Relaxed point defects in La3Cu3Bi4 (I-43d)

Each is one defect in a periodic cell, named by the atoms that it adds and removes. Nearby atoms may have rearranged, and its site needn't be the most stable one. Unless it was free, the lattice is the bulk crystal's, which may come from another functional.

One interstitial Ga atom (Bi24Cu18GaLa18, charge +3), relaxed in r2SCAN+rVV10:
61
Lattice="0 -10.0244 0 0 0 10.0244 -15.0366 -5.0122 5.0122" pbc="T T T"
Bi -0.826 -5.813 0.815
Bi -3.354 -1.698 1.635
Cu -1.288 -9.979 2.42
La -3.761 -4.991 2.387
La -6.34 -10.032 2.527
Bi -3.396 -8.282 3.3
Bi -6.736 -6.711 3.359
Cu -5.054 -2.493 3.735
La -10.068 -7.535 3.793
La -0.029 -7.546 3.769
Bi -9.257 -10.846 4.232
Bi -10.896 -4.229 4.23
Bi -0.9 -4.229 4.247
La -2.544 -1.089 4.788
La -12.542 -11.275 5.037
Cu -12.581 -6.31 5.025
Cu -2.534 -6.315 4.999
La -7.659 -3.731 5.032
Cu -7.534 -8.793 5.058
Bi -4.469 -4.45 5.596
Bi -14.248 -14.248 5.834
Bi -5.867 -10.907 5.851
Cu -10.088 -12.543 6.293
La -5.042 -7.662 6.344
Cu -0.218 -2.52 6.33
La -15.001 -7.585 6.454
Bi -11.76 -8.353 6.742
Bi -1.736 -8.402 6.712
Bi -8.368 -6.717 6.724
Ga -2.906 -2.872 7.143
La -8.853 -10.02 7.543
La -1.125 -5.233 7.541
La -11.349 -5.047 7.536
Cu -6.345 -5.03 7.531
Cu -3.725 -10.275 7.57
Cu -13.817 -10.076 7.59
Bi -8.44 -3.348 8.347
Bi -11.762 -11.737 8.36
Bi -1.404 -1.432 8.653
Cu -10.043 -7.52 8.783
La -5.264 -2.53 8.95
Bi -5.862 -9.233 9.232
Bi -4.263 -5.828 9.172
Bi -14.291 -5.835 9.261
Cu -2.516 -3.716 9.82
Cu -12.52 -13.795 10.013
La -7.571 -6.274 10.036
Cu -7.624 -11.259 10.061
La -12.579 -8.754 10.055
La -2.583 -8.635 10.065
Bi -9.271 -9.197 10.856
Bi -10.846 -5.839 10.85
La -10.057 -12.544 11.309
Cu -5.088 -7.51 11.285
Bi -13.323 -11.735 11.717
Bi -6.795 -3.324 11.768
Cu -11.311 -10.017 12.543
La -13.663 -4.981 12.486
Cu -8.819 -5.04 12.574
Bi -13.411 -8.34 13.359
Cu -15.005 -12.611 13.808

One interstitial Ga atom (Bi24Cu18GaLa18, charge +1), loosely relaxed in r2SCAN+rVV10:
61
Lattice="0 -10.0244 0 0 0 10.0244 -15.0366 -5.0122 5.0122" pbc="T T T"
Bi -0.853 -5.805 0.77
La -0.02 -2.55 1.309
Bi -3.35 -1.717 1.643
Cu -1.294 -10.001 2.441
La -3.784 -5.034 2.404
La -6.329 -10.056 2.542
Bi -3.381 -8.337 3.32
Bi -6.731 -6.742 3.379
La -0.022 -7.535 3.727
La -10.06 -7.542 3.809
Cu -5.014 -2.496 3.76
Bi -9.254 -10.847 4.241
Bi -10.87 -4.22 4.238
Bi -0.864 -4.215 4.186
La -2.456 -1.225 4.905
La -12.568 -11.273 5.012
Cu -12.579 -6.28 4.998
Cu -2.522 -6.306 4.964
Cu -7.519 -8.819 5.069
La -7.605 -3.764 5.084
Bi -4.318 -4.347 5.671
Bi -14.259 -14.226 5.803
Bi -5.843 -10.91 5.876
Cu -10.092 -12.535 6.279
La -5.018 -7.625 6.331
Bi -1.718 -8.366 6.689
Bi -11.771 -8.337 6.708
Bi -8.361 -6.737 6.722
Cu -13.834 -10.05 7.53
La -8.846 -10.029 7.546
Cu -6.33 -5.057 7.53
La -1.228 -5.104 7.499
La -11.364 -5.041 7.52
Cu -3.764 -10.301 7.585
Ga -3.183 -2.77 7.556
Bi -11.759 -11.703 8.327
Bi -1.19 -1.349 8.349
Bi -8.522 -3.388 8.359
Cu -10.045 -7.521 8.768
La -5.46 -2.614 9.121
Bi -5.891 -9.268 9.247
Bi -4.303 -5.891 9.229
Bi -14.228 -5.813 9.178
Cu -2.605 -3.724 9.85
Cu -12.498 -13.752 9.964
La -12.549 -8.756 10.011
La -2.576 -8.71 10.038
Cu -7.716 -11.27 10.112
La -7.558 -6.323 10.052
Bi -10.821 -5.837 10.833
Bi -9.289 -9.183 10.873
Cu -15.002 -7.527 11.219
La -10.082 -12.546 11.336
Cu -5.086 -7.569 11.304
Bi -13.36 -11.674 11.697
Bi -6.842 -3.36 11.892
La -13.592 -4.922 12.438
Cu -11.308 -10.011 12.538
Cu -8.824 -5.076 12.606
Bi -13.383 -8.324 13.328
Cu -15.035 -12.561 13.767

One interstitial Ga atom (Bi24Cu18GaLa18, charge -1), loosely relaxed in r2SCAN+rVV10:
61
Lattice="0 -10.0244 0 0 0 10.0244 -15.0366 -5.0122 5.0122" pbc="T T T"
Bi -0.827 -5.801 0.826
La -0.04 -2.523 1.22
Bi -3.333 -1.722 1.71
La -6.267 -9.939 2.478
Cu -1.262 -10.028 2.556
La -3.73 -5.003 2.628
Bi -3.353 -8.295 3.267
Bi -6.766 -6.707 3.336
La -0.001 -7.488 3.74
La -10.025 -7.511 3.801
Cu -5.042 -2.473 3.759
Bi -9.243 -10.846 4.188
Bi -10.872 -4.188 4.21
Bi -0.801 -4.153 4.178
La -12.564 -11.245 5.019
Cu -7.56 -8.78 5.013
Cu -12.523 -6.248 5.028
La -2.524 -1.243 5.021
Cu -2.466 -6.249 5.062
La -7.521 -3.768 5.068
Bi -5.862 -10.824 5.777
Bi -14.213 -14.233 5.851
Bi -4.238 -4.173 5.858
Cu -10.056 -12.51 6.248
La -5.073 -7.519 6.176
Bi -1.676 -8.351 6.686
Bi -11.774 -8.318 6.692
Bi -8.352 -6.68 6.705
La -0.977 -4.946 7.431
Cu -13.796 -10.009 7.521
La -8.847 -9.99 7.503
Cu -3.779 -9.96 7.502
La -11.303 -4.992 7.527
Cu -6.282 -4.969 7.734
Bi -11.737 -11.689 8.332
Bi -8.415 -3.261 8.301
Bi -1.722 -1.749 8.318
Cu -10.123 -7.532 8.745
Bi -3.433 -6.251 8.697
La -5.063 -2.371 8.678
Bi -5.854 -9.121 9.213
Bi -14.238 -5.799 9.203
Cu -12.54 -13.763 10.02
Cu -7.522 -11.24 9.992
La -12.531 -8.755 10.012
La -7.802 -6.362 10.041
Cu -2.745 -3.865 10.009
La -2.437 -8.941 10.073
Ga -5.324 -5.001 10.093
Bi -9.265 -9.257 10.844
Bi -10.937 -5.801 10.892
La -10.038 -12.532 11.247
Cu -5.08 -7.283 11.173
Cu -14.99 -7.432 11.254
Bi -13.294 -11.724 11.713
Bi -6.77 -3.235 11.768
Cu -11.296 -10.002 12.542
La -13.825 -4.975 12.551
Cu -8.8 -4.999 12.57
Bi -13.312 -8.262 13.342
Cu -15.034 -12.518 13.811

One interstitial Ga atom (Bi24Cu18GaLa18, charge -3), loosely relaxed in r2SCAN+rVV10:
61
Lattice="0 -10.0244 0 0 0 10.0244 -15.0366 -5.0122 5.0122" pbc="T T T"
Bi -0.825 -5.74 0.806
Bi -3.372 -1.717 1.644
Cu -1.299 -9.967 2.423
La -3.796 -4.971 2.44
La -6.328 -10.093 2.511
Bi -3.425 -8.308 3.325
Bi -6.773 -6.752 3.348
La -10.085 -7.567 3.758
La -0.039 -7.56 3.764
Cu -5.05 -2.526 3.766
Bi -9.262 -10.87 4.176
Bi -0.865 -4.285 4.189
Bi -10.884 -4.243 4.208
La -2.548 -1.222 4.852
La -12.538 -11.296 5.002
Cu -7.567 -8.81 5.016
Cu -12.544 -6.326 5.034
Cu -2.568 -6.313 4.963
La -7.562 -3.795 5.007
Bi -4.338 -4.342 5.747
Bi -5.909 -10.86 5.824
Bi -14.143 -14.154 5.9
Cu -10.043 -12.561 6.254
La -5.026 -7.637 6.345
Cu -0.215 -2.57 6.313
La -14.963 -7.565 6.447
Bi -11.717 -8.406 6.728
Bi -1.756 -8.411 6.698
Bi -8.393 -6.761 6.706
La -1.241 -5.239 7.448
Ga -2.501 -2.636 7.4
Cu -3.626 -10.298 7.546
La -8.815 -10.071 7.528
La -11.328 -5.064 7.511
Cu -6.328 -5.063 7.511
Cu -13.799 -10.108 7.559
Bi -11.739 -11.769 8.347
Bi -8.4 -3.377 8.325
Cu -10.058 -7.558 8.779
La -5.093 -2.534 8.804
Bi -1.259 -0.982 9.092
Bi -5.842 -9.257 9.231
Bi -4.336 -5.82 9.226
Bi -14.285 -5.857 9.253
Cu -2.423 -3.647 9.747
Cu -12.544 -13.833 9.999
Cu -7.542 -11.34 10.027
La -12.594 -8.788 10.036
La -7.565 -6.336 10.019
La -2.575 -8.433 10.101
Bi -9.26 -9.252 10.828
Bi -10.878 -5.868 10.832
La -10.041 -12.57 11.276
Cu -5.146 -7.523 11.32
Bi -13.331 -11.753 11.677
Bi -6.775 -3.387 11.742
Cu -11.34 -10.033 12.532
Cu -8.831 -5.07 12.545
La -13.773 -5.028 12.519
Bi -13.439 -8.355 13.328
Cu -14.984 -12.595 13.801

One interstitial Ga atom (Bi24Cu18GaLa18, charge -2, atomic moments summing to 0.7 μB), relaxed in r2SCAN+rVV10:
61
Lattice="0 -10.0244 0 0 0 10.0244 -15.0366 -5.0122 5.0122" pbc="T T T"
Bi -0.817 -5.755 0.804
Bi -3.376 -1.714 1.641
Cu -1.299 -9.966 2.421
La -3.785 -4.969 2.439
La -6.335 -10.075 2.515
Bi -3.427 -8.295 3.334
Bi -6.77 -6.743 3.357
La -10.082 -7.569 3.76
La -0.041 -7.566 3.771
Cu -5.058 -2.527 3.758
Bi -9.264 -10.866 4.187
Bi -0.865 -4.294 4.192
Bi -10.881 -4.245 4.21
La -2.548 -1.21 4.831
La -12.543 -11.293 4.996
Cu -7.566 -8.809 5.023
Cu -12.552 -6.332 5.032
Cu -2.576 -6.301 4.982
La -7.57 -3.789 5.014
Bi -5.896 -10.86 5.816
Bi -4.328 -4.311 5.763
Bi -14.16 -14.177 5.881
Cu -10.054 -12.56 6.255
La -5.025 -7.638 6.341
Cu -0.208 -2.58 6.305
La -14.968 -7.582 6.457
Bi -11.716 -8.403 6.731
Bi -1.759 -8.415 6.698
Bi -8.385 -6.754 6.71
Ga -2.512 -2.635 7.365
Cu -3.633 -10.303 7.542
La -8.818 -10.069 7.524
La -1.215 -5.242 7.462
La -11.324 -5.07 7.516
Cu -6.326 -5.063 7.508
Cu -13.8 -10.12 7.556
Bi -11.74 -11.766 8.34
Bi -8.407 -3.373 8.326
Cu -10.044 -7.563 8.779
La -5.125 -2.531 8.8
Bi -1.257 -1.012 9.085
Bi -5.85 -9.253 9.228
Bi -4.316 -5.807 9.232
Bi -14.285 -5.858 9.261
Cu -2.457 -3.644 9.741
Cu -12.531 -13.832 9.992
Cu -7.555 -11.323 10.029
La -12.592 -8.792 10.039
La -7.559 -6.319 10.025
La -2.592 -8.462 10.113
Bi -9.261 -9.244 10.831
Bi -10.863 -5.871 10.828
La -10.039 -12.568 11.281
Cu -5.142 -7.515 11.319
Bi -13.322 -11.768 11.691
Bi -6.775 -3.376 11.741
Cu -11.337 -10.027 12.528
Cu -8.826 -5.065 12.549
La -13.732 -5.032 12.505
Bi -13.438 -8.355 13.332
Cu -14.999 -12.617 13.794

One interstitial Ga atom (Bi24Cu18GaLa18, atomic moments summing to 0.7 μB), loosely relaxed in r2SCAN+rVV10:
61
Lattice="0 -10.0244 0 0 0 10.0244 -15.0366 -5.0122 5.0122" pbc="T T T"
Bi -0.839 -5.808 0.786
Bi -3.341 -1.72 1.63
Cu -1.287 -9.994 2.446
La -3.774 -5.018 2.417
La -6.324 -10.066 2.527
Bi -3.382 -8.312 3.326
Bi -6.729 -6.745 3.362
Cu -5.015 -2.508 3.748
La -10.063 -7.555 3.785
La -0.015 -7.543 3.759
Bi -9.243 -10.852 4.218
Bi -10.844 -4.223 4.232
Bi -0.862 -4.227 4.212
La -2.497 -1.205 4.884
La -12.547 -11.269 5.006
Cu -7.531 -8.811 5.044
Cu -12.559 -6.293 5.014
Cu -2.523 -6.303 4.986
La -7.573 -3.77 5.051
Bi -4.3 -4.339 5.714
Bi -14.227 -14.222 5.832
Bi -5.87 -10.886 5.835
Cu -10.066 -12.544 6.266
La -5.008 -7.645 6.326
Cu -0.122 -2.533 6.306
La -15.016 -7.58 6.384
Bi -11.746 -8.36 6.725
Bi -1.726 -8.385 6.693
Bi -8.356 -6.746 6.712
Cu -13.821 -10.077 7.548
La -8.819 -10.049 7.532
La -11.343 -5.05 7.52
Cu -6.312 -5.082 7.516
La -1.238 -5.146 7.522
Ga -2.977 -2.684 7.486
Cu -3.746 -10.294 7.587
Bi -11.743 -11.715 8.323
Bi -8.474 -3.395 8.338
Bi -1.067 -1.27 8.587
Cu -10.033 -7.546 8.766
La -5.355 -2.615 8.989
Bi -5.868 -9.278 9.233
Bi -4.284 -5.889 9.236
Bi -14.248 -5.828 9.231
Cu -2.58 -3.698 9.806
Cu -12.486 -13.768 9.958
La -12.575 -8.743 10.039
La -2.575 -8.69 10.047
La -7.544 -6.334 10.039
Cu -7.65 -11.293 10.079
Bi -10.809 -5.849 10.82
Bi -9.274 -9.206 10.85
La -10.052 -12.551 11.313
Cu -5.08 -7.561 11.302
Bi -13.335 -11.69 11.697
Bi -6.803 -3.368 11.821
Cu -11.299 -10.018 12.534
La -13.555 -4.928 12.45
Cu -8.802 -5.076 12.578
Bi -13.38 -8.337 13.336
Cu -15.014 -12.583 13.775

One interstitial Ga atom (Bi24Cu18GaLa18, charge +2, atomic moments summing to 0.6 μB), loosely relaxed in r2SCAN+rVV10:
61
Lattice="0 -10.0244 0 0 0 10.0244 -15.0366 -5.0122 5.0122" pbc="T T T"
Bi -0.831 -5.812 0.82
Bi -3.364 -1.707 1.624
Cu -1.294 -9.964 2.397
La -3.769 -4.986 2.402
La -6.337 -10.037 2.529
Bi -3.404 -8.258 3.301
Bi -6.742 -6.718 3.36
Cu -5.051 -2.5 3.745
La -10.068 -7.543 3.785
La -0.033 -7.544 3.773
Bi -9.255 -10.85 4.226
Bi -10.895 -4.232 4.227
Bi -0.9 -4.227 4.247
La -2.536 -1.081 4.756
La -12.548 -11.273 5.029
Cu -12.582 -6.312 5.022
Cu -2.541 -6.301 5.01
La -7.636 -3.745 5.03
Cu -7.538 -8.798 5.054
Bi -4.432 -4.42 5.661
Bi -14.243 -14.236 5.822
Bi -5.868 -10.9 5.847
Cu -10.082 -12.549 6.282
La -5.039 -7.654 6.348
Cu -0.212 -2.516 6.336
La -15.002 -7.592 6.461
Bi -11.753 -8.362 6.742
Bi -1.75 -8.388 6.711
Bi -8.373 -6.73 6.725
Ga -2.888 -2.738 7.118
La -8.844 -10.035 7.543
La -1.187 -5.197 7.547
La -11.351 -5.05 7.533
Cu -6.35 -5.045 7.536
Cu -3.703 -10.282 7.565
Cu -13.817 -10.089 7.589
Bi -8.448 -3.363 8.345
Bi -11.756 -11.739 8.354
Bi -1.32 -1.442 8.727
Cu -10.049 -7.531 8.783
La -5.256 -2.555 8.931
Bi -5.865 -9.254 9.231
Bi -4.275 -5.845 9.199
Bi -14.28 -5.829 9.256
Cu -2.541 -3.713 9.815
Cu -12.519 -13.79 10.003
La -7.572 -6.296 10.039
Cu -7.616 -11.283 10.063
La -12.586 -8.756 10.056
La -2.584 -8.639 10.059
Bi -10.85 -5.843 10.846
Bi -9.272 -9.211 10.851
La -10.061 -12.551 11.309
Cu -5.094 -7.511 11.287
Bi -13.34 -11.725 11.715
Bi -6.787 -3.339 11.77
Cu -11.316 -10.021 12.541
La -13.669 -4.974 12.478
Cu -8.822 -5.047 12.572
Bi -13.414 -8.345 13.356
Cu -15.022 -12.597 13.795
